Relaxed structures from a DFT study of Ga on As's site in InGaAs2 (P-4m2)

They can include metastable forms and reference structures, such as a clean host or a free molecule. Learned potentials proposed many of the starting structures, and made any amorphous part.

A periodic cell (As127Ga65In64), relaxed in HSE06:
256
Lattice="-16.6389 0 11.8529 16.6389 0 11.8529 0 16.6389 -11.8529" pbc="T T T"
In 0 16.636 -11.853
As -0.004 14.553 -10.262
Ga 2.073 14.558 -8.891
As -2.077 16.629 -7.52
In -0.017 12.477 -5.928
In 4.146 12.482 -5.929
In -4.158 16.633 -5.928
In 0.005 16.629 -5.929
As -0.028 6.246 -4.336
As -0.028 10.394 -4.336
As 4.142 10.398 -4.339
As -4.181 10.459 -4.268
As -8.319 14.558 -4.324
As -4.162 14.558 -4.324
As -0.002 14.552 -4.328
As 4.146 14.567 -4.342
As 8.312 14.565 -4.34
Ga 2.067 6.247 -2.968
Ga 2.067 10.392 -2.968
Ga -10.401 14.556 -2.959
Ga -6.24 14.565 -2.953
Ga -2.08 14.556 -2.959
Ga 2.078 14.555 -2.959
Ga 6.226 14.57 -2.981
Ga -2.076 6.232 -2.934
Ga -6.24 10.449 -2.885
Ga -2.076 10.407 -2.934
As -2.083 8.319 -1.579
As 2.079 8.32 -1.591
As -2.076 12.486 -1.573
As 2.081 12.469 -1.592
As 6.219 12.49 -1.628
As -10.404 16.637 -1.598
As -2.077 16.637 -1.598
As 10.399 16.634 -1.594
As -6.24 12.516 -1.536
In 8.305 12.515 -0.055
In -4.146 4.155 0.032
In 0.011 4.16 0.014
In 4.171 4.175 0.004
In -8.319 8.32 0.02
In -4.161 8.32 0.019
In 0.005 8.32 0.01
In 4.171 8.32 -0.003
In -12.491 12.479 0.014
In -8.334 12.485 0.032
In -4.146 12.485 0.032
In 0.011 12.479 0.014
In 4.171 12.465 0.004
In -8.324 16.632 -0.004
In -4.156 16.632 -0.004
In 4.158 16.636 0
As 8.328 6.19 1.524
As 8.327 10.449 1.524
As 12.47 10.449 1.524
As -4.155 2.073 1.611
As 0.004 2.075 1.599
As 4.163 2.087 1.591
As -8.329 6.243 1.615
As -4.151 6.243 1.615
As 0.024 6.243 1.609
As 4.201 6.254 1.612
As -12.504 10.396 1.609
As -8.329 10.397 1.614
As -4.151 10.397 1.614
As 0.024 10.396 1.609
As 4.2 10.385 1.612
As -12.484 14.564 1.599
As -8.326 14.567 1.611
As -4.155 14.567 1.611
As 0.004 14.564 1.599
As 4.163 14.552 1.591
As 8.319 14.566 1.581
As 12.478 14.566 1.581
Ga 10.399 10.48 2.916
Ga -6.24 2.092 2.971
Ga -2.073 2.072 2.972
Ga 2.085 2.081 2.962
Ga -6.24 6.244 2.974
Ga -2.061 6.241 2.973
Ga 2.116 6.245 2.969
Ga 6.313 6.238 2.955
Ga -10.419 10.398 2.973
Ga -6.24 10.395 2.974
Ga -2.061 10.398 2.973
Ga 2.116 10.394 2.969
Ga 6.313 10.401 2.954
Ga 14.485 10.401 2.954
Ga -6.24 14.547 2.972
Ga -10.407 14.567 2.972
Ga -2.073 14.567 2.972
Ga 2.085 14.558 2.962
Ga 6.246 14.555 2.956
Ga 10.399 14.601 2.953
Ga 14.552 14.555 2.956
Ga 10.399 8.319 4.006
As 2.079 0 4.326
As -6.24 4.167 4.337
As -2.07 4.157 4.334
As 2.094 4.161 4.331
As 6.255 4.163 4.329
As -10.444 8.32 4.342
As -6.24 8.32 4.342
As -2.037 8.32 4.342
As 2.188 8.319 4.347
As -14.575 12.478 4.331
As -10.41 12.483 4.334
As -6.24 12.472 4.338
As -2.07 12.483 4.334
As 2.094 12.478 4.331
As 6.255 12.476 4.329
As 10.399 12.536 4.303
As 14.543 12.476 4.329
As -6.24 16.618 4.334
As 6.235 16.628 4.333
As 6.516 8.32 4.352
As 14.282 8.32 4.352
In 4.154 0.011 5.924
In 8.317 0.007 5.925
In 8.339 4.148 5.916
In -8.327 4.157 5.924
In -4.154 4.157 5.924
In 0.013 4.158 5.924
In 4.176 4.162 5.925
In -12.551 8.32 5.92
In -8.341 8.32 5.921
In -4.139 8.32 5.921
In 0.071 8.32 5.92
In 4.33 8.32 5.912
In 16.467 8.32 5.912
In -8.326 12.482 5.924
In -4.154 12.482 5.924
In 0.013 12.482 5.924
In 4.176 12.477 5.925
In 8.339 12.492 5.916
In 12.459 12.492 5.915
In 4.154 16.629 5.924
In 8.317 16.633 5.925
In 8.6 8.32 6.13
In 12.2 8.32 6.131
As -12.493 2.073 7.511
As -8.327 2.074 7.513
As -4.154 2.074 7.513
As 0.012 2.073 7.511
As 4.161 2.087 7.525
As 8.32 2.082 7.529
As 12.477 2.082 7.529
As -12.498 6.241 7.513
As -8.326 6.239 7.513
As -4.154 6.239 7.513
As 0.017 6.241 7.513
As 4.186 6.246 7.517
As -8.326 10.4 7.513
As -4.154 10.4 7.513
As 0.017 10.398 7.513
As 4.186 10.393 7.517
As -4.154 14.565 7.513
As 0.012 14.567 7.511
As 4.161 14.552 7.525
As 8.339 6.182 7.584
As 12.458 6.181 7.585
As 8.339 10.458 7.585
Ga -14.561 2.084 8.894
Ga -10.413 2.068 8.872
Ga -6.24 2.073 8.871
Ga -2.067 2.069 8.872
Ga 2.081 2.084 8.894
Ga 6.238 2.083 8.894
Ga 10.399 2.074 8.9
Ga 14.559 2.083 8.894
Ga -10.409 6.243 8.876
Ga -6.24 6.241 8.876
Ga -2.071 6.243 8.876
Ga 2.092 6.247 8.884
Ga 6.235 6.232 8.919
Ga -10.409 10.396 8.876
Ga -6.24 10.398 8.876
Ga -2.071 10.396 8.876
Ga 2.092 10.392 8.885
Ga 6.235 10.406 8.919
Ga -6.24 14.566 8.871
Ga -2.067 14.57 8.872
Ga 2.081 14.555 8.894
Ga 10.398 6.19 8.968
As -10.42 4.149 10.224
As -6.24 4.149 10.226
As -2.061 4.149 10.224
As -10.398 8.319 10.247
As -6.24 8.32 10.241
As -2.083 8.32 10.247
As -6.24 12.491 10.226
As -2.061 12.49 10.224
As -6.24 0.005 10.258
As 2.079 0 10.258
As 6.235 0.002 10.255
As 10.399 4.123 10.317
As -14.558 4.17 10.261
As 2.077 4.17 10.261
As 6.234 4.153 10.28
As 14.563 4.153 10.28
As 2.08 8.319 10.262
As 6.241 8.319 10.274
As 10.399 8.319 10.279
As 2.077 12.469 10.261
As 6.234 12.486 10.28
In 8.315 0.007 11.849
In 12.483 0.008 11.849
In -8.334 4.125 11.797
In -4.146 4.125 11.797
In -8.314 8.32 11.846
In -4.166 8.32 11.845
In -0.012 8.32 11.85
In -4.146 12.515 11.798
In -12.48 0.003 11.853
In 0 0.003 11.853
In -0.012 4.175 11.857
In 4.147 4.16 11.867
In 8.305 4.155 11.885
In 4.154 8.32 11.863
In -0.012 12.465 11.857
As -8.32 2.074 13.434
As -4.161 2.074 13.434
As -0.004 2.087 13.444
As -4.169 6.19 13.376
As 4.155 2.075 13.452
As 8.313 2.073 13.464
As 4.135 6.243 13.462
As -0.042 6.254 13.465
As -0.042 10.385 13.465
Ga -6.24 2.038 14.806
Ga -10.393 2.084 14.809
Ga -2.087 2.084 14.809
Ga 2.073 2.081 14.815
Ga 6.232 2.072 14.825
Ga -6.24 6.158 14.769
Ga -2.154 6.238 14.807
Ga 2.042 6.245 14.822
Ga 6.22 6.241 14.826
Ga 2.042 10.394 14.822
As -10.404 0.011 16.186
As -2.077 0.011 16.186
As 2.079 0 16.179
As 10.399 0.021 16.187
As -6.24 4.102 16.156
As -2.096 4.163 16.182
As 2.064 4.161 16.184
As 6.229 4.156 16.187
As 1.97 8.319 16.2
In -4.158 0.006 17.778
In 0.005 0.011 17.777
In -4.18 4.147 17.768
In -0.017 4.162 17.778
In 4.146 4.157 17.777
As -0.002 2.087 19.378
As -2.077 0.002 22.108
As 2.079 0 22.111

A periodic cell (As127Ga65In64, charge -1, net moment 1 μB), relaxed in HSE06:
256
Lattice="-16.6389 0 11.8529 16.6389 0 11.8529 0 16.6389 -11.8529" pbc="T T T"
As -0.004 14.554 -10.259
Ga 2.074 14.557 -8.89
As -2.08 16.631 -7.521
In -0.015 12.474 -5.929
In 4.151 12.48 -5.929
In -4.161 16.633 -5.925
In 0.001 16.631 -5.93
As -0.013 6.245 -4.333
As -4.159 10.422 -4.293
As -0.013 10.394 -4.333
As 4.151 10.398 -4.336
As -8.319 14.554 -4.33
As -4.161 14.554 -4.33
As -0.003 14.554 -4.331
As 4.149 14.565 -4.34
As 8.315 14.563 -4.335
Ga 2.07 6.243 -2.968
Ga 2.07 10.396 -2.968
Ga 6.233 10.395 -2.968
Ga -10.397 14.559 -2.962
Ga -6.24 14.563 -2.959
Ga -2.083 14.559 -2.962
Ga 2.076 14.557 -2.963
Ga 6.229 14.565 -2.976
Ga -2.08 6.228 -2.946
Ga -6.24 10.425 -2.936
Ga -2.08 10.41 -2.946
As -2.08 8.319 -1.589
As 2.079 8.319 -1.594
As -6.24 12.498 -1.568
As -2.073 12.489 -1.579
As 2.08 12.475 -1.594
As 6.225 12.488 -1.619
As 10.399 16.635 -1.594
In -4.154 4.156 0.013
In 0.007 4.156 0.01
In 4.165 4.169 0.001
In -8.318 8.319 0.003
In -4.162 8.319 0.003
In 0 8.319 0.003
In 4.165 8.319 -0.002
In 8.319 8.319 0.018
In -12.487 12.483 0.01
In -8.326 12.483 0.013
In -4.154 12.483 0.013
In 0.007 12.483 0.01
In 4.165 12.47 0.001
In 8.303 12.492 -0.029
In 4.16 16.635 0.001
In 16.638 16.635 0.001
As -4.158 2.078 1.603
As 0.003 2.075 1.6
As 4.163 2.085 1.594
As -8.323 6.242 1.602
As -4.157 6.241 1.602
As 0.008 6.24 1.601
As 4.174 6.246 1.602
As 8.321 6.202 1.559
As -12.488 10.399 1.601
As -8.323 10.397 1.602
As -4.157 10.397 1.602
As 0.008 10.399 1.601
As 4.174 10.393 1.602
As 8.321 10.437 1.559
As 12.476 10.437 1.559
As -12.483 14.564 1.6
As -8.322 14.561 1.603
As -4.158 14.561 1.603
As 0.003 14.564 1.601
As 4.163 14.554 1.594
As 8.321 14.562 1.588
As 12.477 14.562 1.588
Ga -6.24 2.093 2.97
Ga -2.078 2.075 2.969
Ga 2.084 2.081 2.963
Ga 6.247 2.088 2.962
Ga -10.406 6.24 2.966
Ga -6.24 6.244 2.967
Ga -2.075 6.24 2.967
Ga 2.094 6.243 2.963
Ga 10.399 6.235 2.973
Ga 6.276 6.251 2.955
Ga -10.406 10.399 2.966
Ga -6.24 10.395 2.967
Ga -2.075 10.399 2.966
Ga 2.094 10.395 2.963
Ga 6.275 10.388 2.955
Ga 10.399 10.402 2.973
Ga 14.522 10.388 2.955
Ga -6.24 14.546 2.97
Ga -10.402 14.564 2.969
Ga -2.078 14.564 2.969
Ga 2.084 14.557 2.963
Ga 6.247 14.55 2.962
Ga 10.399 14.587 2.968
Ga 14.551 14.55 2.962
Ga 10.399 8.319 4.186
As 2.079 0 4.328
As -6.24 4.169 4.336
As -2.076 4.158 4.334
As 2.089 4.161 4.331
As 6.251 4.167 4.33
As -10.415 8.319 4.336
As -6.24 8.319 4.337
As -2.066 8.319 4.336
As 2.119 8.319 4.337
As -14.569 12.477 4.331
As -10.404 12.48 4.334
As -6.24 12.47 4.336
As -2.076 12.481 4.334
As 2.089 12.477 4.331
As 6.251 12.471 4.33
As 10.399 12.518 4.303
As 14.546 12.471 4.33
As -6.24 16.616 4.334
As 6.239 16.631 4.332
As 6.355 8.319 4.352
In 4.157 0.008 5.923
In 8.319 0.005 5.928
In -8.323 4.16 5.929
In -4.157 4.16 5.929
In 0.008 4.159 5.924
In 4.174 4.165 5.924
In 8.341 4.167 5.92
In 12.456 4.167 5.92
In -12.508 8.319 5.922
In -8.328 8.319 5.927
In -4.153 8.319 5.927
In 0.028 8.319 5.922
In 4.234 8.32 5.91
In 16.564 8.319 5.91
In -8.323 12.479 5.929
In -4.157 12.479 5.929
In 0.008 12.48 5.924
In 4.174 12.474 5.924
In 8.341 12.472 5.92
In 12.457 12.472 5.92
In 4.157 16.631 5.923
In 8.319 16.633 5.928
In 8.487 8.32 6.007
In 12.31 8.32 6.007
As -12.49 2.074 7.513
As -8.324 2.076 7.518
As -4.157 2.076 7.518
As 0.009 2.074 7.513
As 4.162 2.085 7.522
As 8.32 2.085 7.523
As 12.478 2.085 7.523
As -12.488 6.24 7.517
As -8.322 6.24 7.521
As -4.158 6.24 7.521
As 0.008 6.24 7.517
As 4.172 6.245 7.52
As -8.322 10.399 7.521
As -4.158 10.399 7.521
As 0.008 10.399 7.517
As 4.172 10.394 7.52
As -4.157 14.563 7.518
As 0.009 14.565 7.513
As 4.162 14.554 7.522
As 8.318 6.217 7.56
As 12.48 6.217 7.56
As 8.318 10.422 7.56
Ga -14.563 2.082 8.89
Ga -10.41 2.074 8.877
Ga -6.24 2.08 8.884
Ga -2.07 2.074 8.877
Ga 2.083 2.082 8.89
Ga 6.241 2.08 8.891
Ga 10.399 2.075 8.894
Ga 14.556 2.08 8.891
Ga -10.406 6.243 8.885
Ga -6.24 6.244 8.894
Ga -2.074 6.243 8.885
Ga 2.088 6.243 8.885
Ga 6.239 6.228 8.907
Ga 10.399 6.213 8.917
Ga -6.24 10.395 8.894
Ga -2.074 10.396 8.885
Ga 2.088 10.396 8.885
Ga 6.239 10.41 8.907
Ga -6.24 14.558 8.884
Ga -2.07 14.565 8.877
Ga 2.083 14.557 8.89
As -10.414 4.15 10.234
As -6.24 4.154 10.247
As -2.066 4.15 10.234
As -6.24 12.485 10.247
As -2.066 12.488 10.234
As -10.402 0 10.256
As -6.24 0.003 10.259
As -2.078 0 10.256
As 2.079 0 10.258
As 6.237 0 10.256
As 6.232 4.15 10.274
As 10.399 4.141 10.285
As 14.566 4.15 10.274
As -14.559 4.163 10.259
As 2.078 4.163 10.259
As -10.395 8.319 10.256
As -6.24 8.319 10.264
As -2.085 8.319 10.256
As 2.08 8.319 10.259
As 6.239 8.319 10.264
As 10.399 8.319 10.263
As 2.078 12.475 10.259
As 6.232 12.489 10.274
In -8.336 4.147 11.824
In -4.144 4.147 11.824
In -4.144 12.492 11.824
In -12.479 0.004 11.854
In -8.322 -0.001 11.853
In -4.158 -0.001 11.853
In -0.001 0.004 11.854
In 8.317 0.001 11.853
In 12.481 0.001 11.853
In -0.006 4.169 11.854
In 4.152 4.156 11.862
In 8.313 4.156 11.866
In -4.16 8.319 11.871
In -0.006 8.319 11.85
In 4.159 8.319 11.856
In -0.006 12.47 11.854
As -8.318 2.076 13.441
As -4.162 2.076 13.441
As -0.004 2.085 13.447
As -4.163 6.202 13.412
As 4.156 2.075 13.453
As 8.316 2.078 13.456
As -0.016 6.246 13.455
As 4.151 6.24 13.454
As -0.016 10.393 13.455
Ga -6.24 2.051 14.821
Ga -2.088 2.088 14.815
Ga 2.074 2.081 14.816
Ga 6.237 2.075 14.822
Ga 2.065 6.243 14.816
Ga -2.117 6.251 14.808
Ga 2.065 10.395 14.816
As -10.4 0.007 16.185
As -2.08 0.007 16.185
As 2.079 0 16.181
As 10.399 0.023 16.187
As -6.24 4.12 16.157
As -2.093 4.167 16.183
As 2.07 4.162 16.184
As 6.235 4.158 16.186
As -2.196 8.319 16.205
As 2.04 8.319 16.19
In -4.161 0.005 17.781
In 0.001 0.008 17.776
In -0.015 4.165 17.777
In 4.151 4.159 17.777
As -0.003 2.085 19.375
As -2.078 0 22.109
As 2.079 0 22.111

A periodic cell (As127Ga65In64), relaxed in DD-r2SCAN (8% exact exchange):
256
Lattice="-16.578 0 11.8196 16.578 0 11.8196 0 16.578 -11.8196" pbc="T T T"
As -0.004 14.499 -10.23
Ga 2.066 14.504 -8.868
As -2.069 16.567 -7.504
In -0.017 12.431 -5.914
In 4.131 12.436 -5.914
In -4.143 16.571 -5.913
In 0.005 16.567 -5.913
As -0.026 6.222 -4.321
As -4.164 10.415 -4.258
As -0.026 10.356 -4.321
As 4.127 10.36 -4.325
As -8.288 14.503 -4.31
As -4.147 14.503 -4.31
As -0.002 14.498 -4.314
As 4.132 14.513 -4.327
As 8.282 14.512 -4.325
Ga 2.06 6.224 -2.961
Ga 2.06 10.354 -2.961
Ga -10.362 14.503 -2.952
Ga -2.072 14.503 -2.952
Ga 2.07 14.502 -2.953
Ga 6.204 14.517 -2.974
Ga -2.068 6.21 -2.928
Ga -6.217 10.409 -2.882
Ga -2.068 10.368 -2.928
Ga -6.217 14.512 -2.946
As -2.075 8.289 -1.58
As 2.071 8.289 -1.592
As -2.068 12.44 -1.575
As 2.074 12.424 -1.592
As 6.198 12.444 -1.628
As -10.365 16.576 -1.599
As -2.069 16.576 -1.599
As 10.361 16.573 -1.595
As -6.217 12.469 -1.539
In 8.276 12.467 -0.054
In -4.132 4.14 0.03
In 0.011 4.145 0.012
In 4.155 4.159 0.002
In -8.288 8.289 0.017
In -4.146 8.289 0.017
In 0.005 8.289 0.009
In 4.155 8.289 -0.005
In -12.445 12.433 0.012
In -8.303 12.439 0.03
In -4.132 12.439 0.03
In 0.011 12.433 0.012
In 4.155 12.419 0.002
In -8.293 16.571 -0.005
In -4.141 16.571 -0.005
In 4.144 16.575 -0.001
As 8.298 6.169 1.525
As 8.298 10.409 1.525
As 12.423 10.409 1.525
As -4.14 2.065 1.608
As 0.003 2.068 1.597
As 4.147 2.079 1.589
As -8.299 6.22 1.612
As -4.136 6.22 1.612
As 0.023 6.22 1.606
As 4.184 6.231 1.609
As 4.184 10.347 1.609
As -12.457 10.358 1.606
As -8.299 10.358 1.612
As -4.136 10.358 1.612
As 0.023 10.358 1.606
As -12.438 14.511 1.597
As -8.295 14.513 1.608
As -4.14 14.513 1.608
As 0.003 14.511 1.597
As 4.147 14.499 1.589
As 8.289 14.512 1.58
As 12.432 14.512 1.58
Ga 6.288 6.215 2.944
Ga 6.288 10.363 2.944
Ga 10.361 10.426 2.917
Ga 14.433 10.363 2.944
Ga 6.223 14.501 2.946
Ga 10.361 14.544 2.945
Ga 14.498 14.501 2.946
Ga -6.217 2.084 2.962
Ga -2.066 2.065 2.962
Ga 2.078 2.074 2.952
Ga -6.217 6.221 2.964
Ga -2.054 6.218 2.963
Ga 2.108 6.222 2.959
Ga -10.38 10.36 2.963
Ga -6.217 10.358 2.964
Ga -2.054 10.36 2.963
Ga 2.108 10.357 2.959
Ga -10.368 14.513 2.962
Ga -6.217 14.494 2.962
Ga -2.066 14.513 2.962
Ga 2.078 14.504 2.952
Ga 10.361 8.289 4.017
As 2.072 0 4.309
As -2.063 4.141 4.317
As 2.086 4.146 4.314
As 6.232 4.148 4.312
As -6.217 4.151 4.32
As -10.405 8.289 4.325
As -6.217 8.289 4.324
As -2.03 8.289 4.325
As 2.178 8.289 4.329
As 6.481 8.289 4.334
As 14.241 8.289 4.333
As -14.521 12.432 4.314
As -10.371 12.437 4.317
As -6.217 12.427 4.32
As -2.063 12.437 4.317
As 2.086 12.432 4.314
As 6.232 12.43 4.312
As 14.489 12.43 4.312
As 10.361 12.486 4.284
As -6.217 16.558 4.317
As 6.213 16.567 4.316
In 4.139 0.011 5.906
In 8.287 0.007 5.907
In -8.296 4.141 5.906
In -4.139 4.141 5.906
In 0.012 4.142 5.906
In 4.161 4.147 5.906
In 8.31 4.134 5.898
In -12.504 8.289 5.903
In -8.31 8.289 5.904
In -4.124 8.289 5.903
In 0.069 8.289 5.903
In 4.309 8.289 5.896
In 16.413 8.289 5.896
In -8.296 12.437 5.906
In -4.139 12.437 5.906
In 0.012 12.436 5.906
In 4.161 12.431 5.906
In 8.31 12.444 5.898
In 12.412 12.444 5.898
In 4.139 16.567 5.906
In 8.287 16.571 5.907
In 8.561 8.289 6.096
In 12.16 8.289 6.097
As -12.446 2.065 7.493
As -8.296 2.066 7.494
As -4.139 2.066 7.494
As 0.012 2.065 7.493
As 4.145 2.08 7.506
As 8.29 2.075 7.51
As 12.431 2.075 7.51
As -12.451 6.218 7.495
As -8.295 6.216 7.494
As -4.139 6.216 7.494
As 0.016 6.218 7.495
As 4.169 6.222 7.499
As -8.295 10.362 7.494
As -4.139 10.362 7.494
As 0.016 10.36 7.495
As 4.169 10.356 7.499
As -4.139 14.512 7.494
As 0.012 14.513 7.493
As 4.145 14.498 7.506
As 8.307 6.163 7.562
As 12.414 6.163 7.562
As 8.307 10.415 7.562
Ga -10.374 2.061 8.846
Ga -6.217 2.065 8.845
Ga -2.061 2.061 8.846
Ga -6.217 14.513 8.845
Ga -2.061 14.517 8.846
Ga -14.508 2.076 8.867
Ga 2.073 2.076 8.867
Ga 6.216 2.075 8.867
Ga 10.361 2.066 8.873
Ga 14.505 2.075 8.867
Ga -10.37 6.22 8.85
Ga -6.217 6.218 8.851
Ga -2.064 6.22 8.85
Ga 2.083 6.224 8.858
Ga 6.212 6.21 8.892
Ga 10.361 6.169 8.937
Ga -10.37 10.359 8.85
Ga -6.217 10.36 8.851
Ga -2.064 10.358 8.85
Ga 2.083 10.354 8.858
Ga 6.212 10.368 8.892
Ga 2.073 14.502 8.867
As -6.217 0.005 10.224
As 2.072 0 10.224
As 6.213 0.002 10.221
As -10.38 4.134 10.192
As -6.217 4.134 10.193
As -2.054 4.134 10.192
As 6.212 4.139 10.245
As 14.51 4.139 10.245
As -14.504 4.154 10.227
As 2.07 4.154 10.227
As -10.359 8.289 10.213
As -6.217 8.289 10.209
As -2.075 8.289 10.213
As 2.072 8.289 10.228
As 6.219 8.289 10.24
As 10.361 8.289 10.244
As -6.217 12.444 10.193
As -2.054 12.444 10.192
As 2.07 12.424 10.227
As 6.212 12.44 10.245
As 10.361 4.109 10.281
In -12.434 0.003 11.818
In 0 0.003 11.818
In 8.285 0.007 11.815
In 12.437 0.007 11.815
In -8.302 4.111 11.766
In -4.132 4.111 11.766
In 4.133 4.145 11.831
In 8.275 4.14 11.849
In -0.012 4.159 11.822
In -8.284 8.289 11.812
In -4.15 8.289 11.812
In -0.012 8.289 11.815
In 4.139 8.289 11.829
In -0.012 12.419 11.822
In -4.132 12.467 11.766
In 0 16.575 11.818
As -4.155 6.169 13.345
As -8.289 2.066 13.399
As -4.146 2.066 13.399
As -0.004 2.079 13.409
As 4.14 2.068 13.416
As 8.283 2.065 13.428
As -0.041 6.231 13.428
As 4.121 6.22 13.426
As -0.041 10.347 13.428
Ga -6.217 6.152 14.736
Ga -6.217 2.034 14.764
Ga -10.355 2.077 14.766
Ga -2.08 2.077 14.766
Ga 2.066 2.074 14.772
Ga 6.21 2.065 14.782
Ga -2.145 6.215 14.763
Ga 2.036 6.222 14.779
Ga 6.198 6.218 14.783
Ga 2.036 10.357 14.779
As -10.365 0.011 16.136
As -2.069 0.011 16.136
As 2.072 0 16.129
As 10.361 0.02 16.136
As -6.217 4.092 16.104
As -2.089 4.148 16.131
As 2.057 4.146 16.133
As 6.207 4.141 16.136
As 1.966 8.289 16.148
In -4.143 0.007 17.727
In 0.005 0.011 17.726
In -4.166 4.134 17.717
In -0.017 4.147 17.726
In 4.131 4.142 17.725
As -0.002 2.08 19.326
As -2.069 0.002 22.04
As 2.072 0 22.044
